Relaxed surfaces of Mg2CdAs2 (I41/acd)

Miller indices refer to the conventional cell with roughly a = 12.5 Å, c = 25.1 Å. A slab's termination, or an adsorbate's site, needn't be the most stable one. Unless it was free, the lattice is the bulk crystal's, which may come from another functional.

A (112) slab (64 As, 32 Cd and 64 Mg atoms), relaxed in r2SCAN:
160
Lattice="15.2893 0 0 0 17.6789 0 0 0 27.4513" pbc="T T F"
Mg 3.938 2.327 7.533
Mg 11.583 15.352 7.533
Mg 11.405 6.772 7.55
Mg 3.76 10.906 7.55
Cd 15.249 0.158 7.735
Cd 7.604 17.521 7.735
Cd 11.707 2.222 7.752
Cd 4.062 15.457 7.752
As 9.016 2.135 7.872
As 1.371 15.544 7.872
Cd 15.148 4.245 8.074
Cd 7.503 13.434 8.074
As 5.072 0.136 8.2
Cd 6.404 6.683 8.18
Cd 14.049 10.996 8.18
As 12.717 17.543 8.2
As 1.475 2.208 8.331
As 12.591 4.588 8.301
As 4.946 13.091 8.301
As 9.12 15.47 8.331
As 5.166 4.362 8.375
As 1.163 6.531 8.391
As 9.006 6.681 8.378
As 4.917 8.807 8.442
As 12.561 8.872 8.442
As 1.361 10.998 8.378
As 8.807 11.148 8.391
As 12.811 13.317 8.375
Mg 6.802 2.527 9.234
Mg 9.858 4.332 9.191
Mg 2.728 4.703 9.222
Mg 14.089 6.977 9.25
Mg 2.404 8.653 9.155
Mg 10.049 9.026 9.155
Mg 6.445 10.702 9.25
Mg 10.372 12.976 9.222
Mg 2.213 13.347 9.191
Mg 14.447 15.152 9.234
Mg 10.097 0.195 9.323
Mg 2.452 17.484 9.323
Mg 12.88 0.034 10.91
Mg 5.235 17.645 10.91
Mg 12.857 4.355 11.034
Mg 8.813 6.774 11.029
Mg 1.168 10.905 11.029
Mg 5.213 13.324 11.034
Mg 1.151 2.298 11.086
Mg 5.126 4.533 11.076
Mg 12.77 13.146 11.076
Mg 8.795 15.381 11.086
Mg 5.098 8.601 11.174
Mg 12.742 9.077 11.174
Cd 1.191 6.552 11.299
Cd 8.836 11.127 11.299
As 6.35 2.204 11.796
As 10.241 4.469 11.794
As 2.596 13.21 11.794
As 13.994 15.475 11.796
As 2.669 0.124 11.856
As 13.969 2.136 11.894
As 2.615 4.307 11.88
As 6.448 6.516 11.92
As 13.833 6.678 11.892
As 10.219 8.825 11.903
As 2.575 8.854 11.903
As 6.188 11.001 11.892
As 14.093 11.163 11.92
As 10.26 13.371 11.88
As 6.325 15.543 11.894
As 10.313 17.555 11.856
Cd 11.154 2.212 12.93
Cd 7.815 4.22 12.922
Cd 0.171 13.459 12.922
Cd 3.509 15.467 12.93
Cd 7.905 0.384 12.965
Mg 3.94 2.149 12.995
Mg 11.364 6.577 12.963
Mg 3.719 11.101 12.963
Mg 11.585 15.53 12.995
Cd 0.26 17.295 12.965
Mg 14.104 2.262 14.488
Cd 2.363 4.62 14.529
Cd 14.314 6.628 14.522
Mg 6.239 6.69 14.456
Cd 2.274 8.456 14.487
Cd 9.919 9.223 14.487
Mg 13.884 10.989 14.456
Cd 6.67 11.051 14.522
Cd 10.008 13.059 14.529
Mg 6.46 15.417 14.488
As 15.249 0.014 15.548
As 3.731 2.323 15.531
As 11.375 15.356 15.531
As 7.604 17.665 15.548
As 11.635 2.162 15.56
As 7.564 4.532 15.571
As 11.499 6.704 15.557
As 7.51 8.716 15.595
As 15.155 8.963 15.595
As 3.854 10.975 15.557
As 15.208 13.147 15.571
As 3.99 15.517 15.56
As 15.227 4.371 15.657
As 3.829 6.636 15.656
As 11.474 11.043 15.656
As 7.583 13.308 15.657
Cd 8.988 2.288 16.152
Cd 1.343 15.391 16.152
Mg 5.081 0.238 16.277
Mg 12.726 17.441 16.277
Mg 1.366 2.066 16.422
Mg 5.053 4.306 16.375
Mg 12.611 4.484 16.417
Mg 9.028 6.542 16.365
Mg 1.383 11.137 16.365
Mg 4.966 13.195 16.417
Mg 12.698 13.372 16.375
Mg 9.011 15.613 16.422
Mg 12.588 8.806 16.542
Mg 4.944 8.873 16.542
Mg 0.082 8.645 18.129
Mg 7.727 9.034 18.129
Mg 11.379 1.862 18.201
Mg 7.451 4.137 18.229
Mg 3.377 6.312 18.217
Mg 11.021 11.367 18.217
Mg 15.096 13.542 18.229
Mg 3.734 15.817 18.201
Mg 7.775 0.186 18.297
Mg 0.321 4.508 18.26
Mg 7.965 13.171 18.26
Mg 0.13 17.492 18.297
As 5.262 0.033 19.009
As 12.907 17.646 19.009
As 1.173 2.158 19.073
As 9.016 2.308 19.061
As 12.877 4.252 19.15
As 5.013 4.478 19.076
As 8.704 6.631 19.12
As 1.059 11.048 19.12
As 12.657 13.201 19.076
As 5.233 13.427 19.15
As 1.372 15.371 19.061
As 8.818 15.52 19.073
Cd 3.775 2.157 19.271
As 5.106 8.703 19.251
As 12.751 8.976 19.251
Cd 11.42 15.522 19.271
Cd 10.32 4.594 19.378
Cd 2.676 13.085 19.378
As 1.163 6.705 19.579
As 8.808 10.974 19.579
Cd 13.761 6.618 19.699
Cd 10.219 8.682 19.716
Cd 2.574 8.997 19.716
Cd 6.117 11.061 19.699
Mg 14.063 2.067 19.901
Mg 6.241 6.512 19.918
Mg 13.885 11.167 19.918
Mg 6.418 15.612 19.901

A (112) slab (64 As, 32 Cd and 64 Mg atoms), relaxed in r2SCAN:
160
Lattice="15.2893 0 0 0 17.6789 0 0 0 27.1243" pbc="T T F"
Mg 5.028 0.057 7.422
Mg 12.673 17.622 7.422
Mg 8.935 6.718 7.506
Mg 1.29 10.961 7.506
Mg 12.901 4.37 7.617
Mg 5.256 13.309 7.617
Mg 1.101 2.249 7.735
Mg 5.003 4.485 7.651
Mg 12.648 13.194 7.651
Mg 8.746 15.43 7.735
Mg 5.258 8.654 7.816
Mg 12.903 9.025 7.816
As 10.303 4.514 7.884
As 2.658 13.165 7.884
As 13.878 2.073 8.027
As 6.495 6.461 7.981
Cd 1.293 6.647 8.02
As 13.944 6.675 8.045
As 10.345 8.794 8.031
As 2.701 8.885 8.031
As 6.299 11.004 8.045
Cd 8.938 11.032 8.02
As 14.14 11.218 7.981
As 6.233 15.606 8.027
As 2.546 0.137 8.082
As 6.18 2.237 8.087
As 2.521 4.313 8.135
As 10.166 13.365 8.135
As 13.824 15.442 8.087
As 10.19 17.542 8.082
Cd 7.919 4.089 9.128
Cd 0.275 13.59 9.128
Cd 10.928 2.221 9.178
Mg 11.429 6.518 9.231
Mg 3.784 11.161 9.231
Cd 3.283 15.458 9.178
Cd 7.866 0.56 9.266
Cd 0.222 17.119 9.266
Mg 3.85 2.077 9.429
Mg 11.495 15.602 9.429
Mg 6.367 6.666 10.604
Mg 14.011 11.012 10.604
Mg 14.006 2.251 10.652
Cd 14.313 6.672 10.726
Cd 2.42 8.596 10.701
Cd 10.065 9.083 10.701
Cd 6.668 11.007 10.726
Mg 6.361 15.428 10.652
Cd 2.34 4.703 10.786
Cd 9.984 12.976 10.786
As 15.164 0.053 11.843
As 11.581 2.205 11.796
As 15.173 4.326 11.821
As 7.634 4.541 11.793
As 3.941 6.626 11.799
As 11.549 6.746 11.768
As 7.602 8.691 11.767
As 15.246 8.988 11.767
As 3.904 10.933 11.768
As 11.586 11.053 11.799
As 15.278 13.138 11.793
As 7.528 13.353 11.821
As 3.937 15.474 11.796
As 7.519 17.625 11.843
As 3.707 2.338 11.984
As 11.352 15.341 11.984
Cd 8.924 2.239 12.298
Cd 1.28 15.439 12.298
Mg 4.988 0.151 12.502
Mg 12.633 17.528 12.502
Mg 1.251 2.133 12.627
Mg 5.133 4.365 12.583
Mg 12.777 13.314 12.583
Mg 8.895 15.546 12.627
Mg 12.577 4.54 12.663
Mg 9.119 6.545 12.663
Mg 12.687 8.808 12.737
Mg 5.042 8.87 12.737
Mg 1.475 11.134 12.663
Mg 4.933 13.139 12.663
Mg 0.026 8.808 14.388
Mg 7.671 8.87 14.388
Mg 11.462 2.133 14.497
Mg 7.58 4.365 14.541
Mg 0.136 4.54 14.461
Mg 3.594 6.545 14.461
Mg 11.238 11.134 14.461
Mg 7.78 13.139 14.461
Mg 15.225 13.314 14.541
Mg 3.818 15.546 14.497
Mg 7.725 0.151 14.622
Mg 0.08 17.528 14.622
Cd 3.789 2.239 14.827
Cd 11.433 15.439 14.827
As 9.006 2.338 15.14
As 1.361 15.341 15.14
As 12.839 0.053 15.281
As 1.132 2.205 15.328
As 12.83 4.326 15.304
As 5.079 4.541 15.331
As 8.772 6.626 15.326
As 1.127 11.053 15.326
As 12.724 13.138 15.331
As 5.185 13.353 15.304
As 8.776 15.474 15.328
As 5.194 17.625 15.281
As 1.164 6.746 15.356
As 5.111 8.691 15.357
As 12.756 8.988 15.357
As 8.809 10.933 15.356
Cd 10.373 4.703 16.338
Cd 2.729 12.976 16.338
Cd 13.689 6.672 16.398
Cd 10.293 8.596 16.424
Cd 2.648 9.083 16.424
Cd 6.045 11.007 16.398
Mg 13.996 2.251 16.472
Mg 6.346 6.666 16.52
Mg 13.991 11.012 16.52
Mg 6.352 15.428 16.472
Mg 8.863 2.077 17.696
Mg 1.218 15.602 17.696
Cd 4.847 0.56 17.858
Cd 1.785 2.221 17.946
Mg 1.284 6.518 17.893
Mg 8.929 11.161 17.893
Cd 9.43 15.458 17.946
Cd 12.491 17.119 17.858
Cd 4.794 4.089 17.997
Cd 12.438 13.59 17.997
As 10.167 0.137 19.042
As 6.533 2.237 19.038
As 10.192 4.313 18.989
As 2.547 13.365 18.989
As 14.178 15.442 19.038
As 2.523 17.542 19.042
As 14.125 2.073 19.097
As 6.218 6.461 19.143
Cd 11.42 6.647 19.104
As 14.058 6.675 19.079
As 2.368 8.794 19.094
As 10.012 8.885 19.094
Cd 3.775 11.032 19.104
As 6.414 11.004 19.079
As 13.863 11.218 19.143
As 6.48 15.606 19.097
As 2.41 4.514 19.24
As 10.055 13.165 19.24
Mg 7.455 8.654 19.308
Mg 15.099 9.025 19.308
Mg 11.612 2.249 19.389
Mg 3.967 15.43 19.389
Mg 15.102 4.37 19.507
Mg 7.71 4.485 19.473
Mg 0.065 13.194 19.473
Mg 7.457 13.309 19.507
Mg 3.778 6.718 19.618
Mg 11.423 10.961 19.618
Mg 7.685 0.057 19.702
Mg 0.04 17.622 19.702

A (110) slab (64 As, 32 Cd and 64 Mg atoms), relaxed in r2SCAN:
160
Lattice="15.2893 0 0 -5.0684 14.4248 0 0 0 32.6496" pbc="T T F"
As 7.715 5.572 7.445
As 10.15 8.853 7.445
Mg 10.188 6.303 7.539
Mg 7.678 8.122 7.539
As 4.972 1.705 7.553
Cd 5.518 4.204 7.566
Cd -2.942 10.221 7.566
As -2.396 12.72 7.553
Mg 2.541 0.898 7.661
Mg 0.035 13.527 7.661
As 3.787 5.552 9.259
As -1.211 8.873 9.259
Mg 6.528 0.962 9.646
Mg 8.77 4.417 9.594
As 11.414 5.429 9.609
As 6.451 8.995 9.609
Mg 9.096 10.007 9.594
Mg -3.952 13.462 9.646
As 1.303 1.704 9.71
As 1.273 12.721 9.71
As 8.971 1.875 9.81
Mg 3.693 2.889 9.793
Mg 6.294 6.214 9.764
Mg 11.572 8.211 9.764
Mg -1.117 11.536 9.793
As 8.895 12.55 9.81
Cd -1.396 6.271 9.923
Cd 3.972 8.153 9.923
Cd 11.413 2.911 10.225
Cd 6.453 11.514 10.225
Cd -0.243 2.88 11.465
Cd 2.819 11.545 11.465
Mg 2.691 5.993 11.645
Mg -0.115 8.431 11.645
As 5.056 1.835 11.802
As 7.727 5.522 11.839
As 10.139 8.903 11.839
As -2.48 12.59 11.802
Mg 2.472 0.81 11.921
Mg 10.05 0.801 11.901
As 0.135 5.506 11.893
As 2.441 8.918 11.893
Mg 0.104 13.615 11.921
Mg 7.816 13.624 11.901
Mg 10.266 6.182 12.024
Mg 7.6 8.243 12.024
As 12.701 1.763 12.149
Cd 7.577 2.797 12.116
Cd 10.289 11.628 12.116
As 5.165 12.662 12.149
As 1.377 1.871 13.989
Mg -1.28 6.289 13.983
Mg 3.856 8.136 13.983
As 1.2 12.554 13.989
Cd 4.169 2.786 14.103
Mg 11.391 2.921 14.124
As 3.715 5.464 14.06
Cd 6.363 5.909 14.118
Cd 11.502 8.516 14.118
As -1.139 8.96 14.06
Mg 6.474 11.504 14.124
Cd -1.592 11.638 14.103
As 9.009 1.718 14.185
Mg 1.255 4.396 14.189
As 11.578 5.515 14.163
As 6.288 8.909 14.163
Mg 1.322 10.029 14.189
As 8.856 12.706 14.185
Mg 14.284 0.94 14.299
Mg 3.582 13.485 14.299
Cd 7.407 2.793 16.03
Cd 10.459 11.631 16.03
Mg 2.365 0.941 16.204
As 12.721 1.761 16.247
As 0.087 5.537 16.225
Mg 10.183 6.234 16.187
Mg 7.682 8.191 16.187
As 2.489 8.888 16.225
As 5.145 12.664 16.247
Mg 0.212 13.483 16.204
As 5.023 1.675 16.425
As 7.679 5.452 16.402
Mg 2.746 6.271 16.446
Mg -0.169 8.154 16.446
As 10.187 8.973 16.402
As -2.447 12.75 16.425
Mg 10.217 0.979 16.463
Mg 7.649 13.446 16.463
Cd 12.993 4.419 16.62
Cd 4.873 10.006 16.62
Mg 6.116 6.272 18.35
Mg 11.749 8.152 18.35
Cd 14.037 1.304 18.532
As 8.822 1.697 18.486
Mg 3.856 2.816 18.461
Mg 9.008 4.291 18.526
Cd 0.942 4.426 18.546
As 11.39 5.494 18.465
As 6.475 8.931 18.465
Cd 1.634 9.999 18.546
Mg 8.857 10.133 18.526
Mg -1.279 11.608 18.461
As 9.044 12.728 18.486
Cd 3.829 13.121 18.532
As 1.395 1.748 18.59
As 1.181 12.677 18.59
Mg 6.39 0.923 18.667
As 3.734 5.342 18.661
As -1.158 9.083 18.661
Mg -3.814 13.502 18.667
Cd 12.823 4.415 20.533
As 7.699 5.449 20.501
As 10.167 8.976 20.501
Cd 5.042 10.009 20.533
Mg 10.134 1.031 20.626
Mg 7.732 13.394 20.626
Mg 2.639 6.403 20.729
Mg 10.35 6.411 20.749
Mg -0.062 8.022 20.729
Mg 7.515 8.013 20.749
As 4.976 1.706 20.756
As 12.673 1.691 20.811
As 0.054 5.378 20.848
As 2.522 9.047 20.848
As -2.399 12.719 20.756
As 5.192 12.734 20.811
Mg 2.419 1.219 21.005
Mg 0.157 13.206 21.005
Cd 5.353 4.332 21.185
Cd -2.777 10.093 21.185
Cd 8.987 4.301 22.425
Cd 8.878 10.124 22.425
Cd 6.506 0.941 22.727
Cd -3.93 13.484 22.727
As 11.429 5.337 22.84
As 6.437 9.087 22.84
Mg 14.106 0.999 22.885
Mg 1.417 4.324 22.857
As 3.807 5.508 22.939
As -1.231 8.917 22.939
Mg 1.159 10.101 22.857
Mg 3.76 13.426 22.885
As 8.986 1.783 23.04
Mg -1.417 6.25 23.003
Mg 3.994 8.175 23.003
As 8.88 12.642 23.04
Mg 11.63 2.795 23.056
Mg 6.236 11.63 23.056
As 1.323 1.66 23.391
As 1.253 12.765 23.391
Mg 2.57 6.314 24.989
Mg 0.007 8.111 24.989
Mg 10.212 0.909 25.11
Cd -0.407 3.008 25.083
As 0.138 5.508 25.096
As 2.438 8.917 25.096
Cd 2.984 11.416 25.083
Mg 7.654 13.515 25.11
As 12.685 1.64 25.204
As 5.181 12.785 25.204

A (001) slab (32 As, 16 Cd and 32 Mg atoms), relaxed in r2SCAN with the first 28 atoms held:
80
Lattice="12.5009 0 0 0 12.5009 0 0 0 26.8551" pbc="T T F"
As 9.241 3.056 11.837
As 3.26 3.194 11.837
As 9.51 9.307 11.837
As 2.991 9.444 11.837
As 6.319 0.134 11.867
As 6.182 6.116 11.867
As 12.432 6.385 11.867
As 0.069 12.366 11.867
Cd 11.177 1.741 13.188
Cd 1.323 4.509 13.188
Cd 7.574 7.992 13.188
Cd 4.927 10.76 13.188
Mg 4.585 1.582 13.428
Mg 7.916 4.668 13.428
Mg 1.665 7.833 13.428
Mg 10.835 10.919 13.428
Mg 7.865 1.399 13.585
Mg 4.636 4.851 13.585
Mg 10.886 7.65 13.585
Mg 1.615 11.102 13.585
As 6.25 3.125 14.857
As 0 9.376 14.857
As 3.309 0 14.971
As 9.56 0 14.971
As 2.941 6.25 14.971
As 9.192 6.25 14.971
As 0 3.125 15.085
As 6.25 9.376 15.085
Mg 1.776 1.808 7.696
Mg 8.026 10.693 7.696
As 6.208 3.09 8.619
As 3.053 6.244 8.65
As 9.303 6.257 8.65
As 12.458 9.411 8.619
As 3.134 0.037 8.783
As 9.384 12.464 8.783
As 0.009 3.107 8.875
As 6.26 9.394 8.875
Mg 4.648 4.667 9.914
Mg 7.709 4.691 9.928
Mg 1.458 7.81 9.928
Mg 10.898 7.834 9.914
Mg 7.764 1.61 9.999
Mg 1.514 10.89 9.999
Mg 10.946 1.519 10.146
Mg 4.743 1.632 10.083
Mg 1.568 4.774 10.135
Mg 7.818 7.726 10.135
Mg 10.993 10.869 10.083
Mg 4.696 10.982 10.146
Cd 10.763 4.822 10.277
Cd 4.513 7.678 10.277
Cd 1.604 1.568 10.576
Cd 7.854 10.933 10.576
Mg 1.567 1.404 16.321
Mg 10.934 4.848 16.318
Mg 4.683 7.653 16.318
Mg 7.817 11.097 16.321
Mg 10.821 1.615 16.49
Mg 1.678 4.638 16.488
Mg 7.928 7.863 16.488
Mg 4.571 10.886 16.49
Cd 4.803 1.621 16.842
Cd 7.698 4.632 16.838
Cd 1.447 7.869 16.838
Cd 11.053 10.88 16.842
Cd 4.357 4.969 18.15
Cd 10.607 7.532 18.15
As 12.446 0.33 18.215
Cd 8.14 1.288 18.151
As 2.799 2.962 18.237
As 9.701 3.291 18.238
As 0.054 5.918 18.215
As 6.305 6.583 18.215
As 3.451 9.21 18.238
As 9.049 9.539 18.237
Cd 1.89 11.213 18.151
As 6.195 12.17 18.215
Mg 12.499 3.127 18.66
Mg 6.248 9.374 18.66
